Relaxed structures: Fm-3m RbF(100) on P63mc InN(10-10)

4 cells of RbF(100) on 3 of InN(10-10), with [001] along [0001]; the film is strained by +2.4% and −5.0% in the plane and +0.9% along its normal. The learned potential PET-MAD placed the film on the substrate, for up to three pairs of terminations. DFT then relaxed up to 6 Å on each side of the interface, with the rest of the substrate held and the rest of the film rigid, and the same atoms of each slab alone.

The strained slab of Fm-3m RbF(100) alone (28 F and 28 Rb atoms), relaxed in r2SCAN+rVV10:
56
Lattice="0 5.723 0 -10.6212 0 0 0 0 30.24" pbc="T T F"
Rb -8.824 2.771 6.653
F -6.169 2.77 6.715
Rb -3.513 2.771 6.653
F -0.859 2.77 6.715
F -8.824 5.631 6.715
Rb -6.169 5.633 6.653
F -3.514 5.631 6.715
Rb -0.858 5.633 6.653
F -8.824 2.771 9.456
Rb -6.168 2.771 9.488
F -3.513 2.771 9.456
Rb -0.857 2.771 9.488
Rb -8.823 5.632 9.488
F -6.169 5.632 9.456
Rb -3.512 5.632 9.488
F -0.858 5.632 9.456
Rb -8.822 2.77 12.301
F -6.167 2.77 12.301
Rb -3.511 2.77 12.301
F -0.856 2.77 12.301
F -8.822 5.631 12.301
Rb -6.167 5.631 12.301
F -3.511 5.631 12.301
Rb -0.856 5.631 12.301
F -8.822 2.77 15.121
Rb -6.167 2.77 15.121
F -3.511 2.77 15.121
Rb -0.856 2.77 15.121
Rb -8.822 5.631 15.121
F -6.167 5.631 15.121
Rb -3.511 5.631 15.121
F -0.856 5.631 15.121
Rb -8.822 2.77 17.941
F -6.167 2.77 17.941
Rb -3.511 2.77 17.941
F -0.856 2.77 17.941
F -8.822 5.631 17.941
Rb -6.167 5.631 17.941
F -3.511 5.631 17.941
Rb -0.856 5.631 17.941
F -8.817 2.772 20.789
Rb -6.16 2.778 20.756
F -3.506 2.772 20.789
Rb -0.849 2.778 20.756
Rb -8.815 5.64 20.756
F -6.161 5.634 20.789
Rb -3.504 5.64 20.756
F -0.851 5.634 20.789
F -6.169 2.768 23.525
F -0.858 2.768 23.525
F -8.824 5.63 23.525
F -3.514 5.63 23.525
Rb -8.824 2.771 23.587
Rb -3.513 2.771 23.587
Rb -6.168 5.633 23.587
Rb -0.858 5.633 23.587
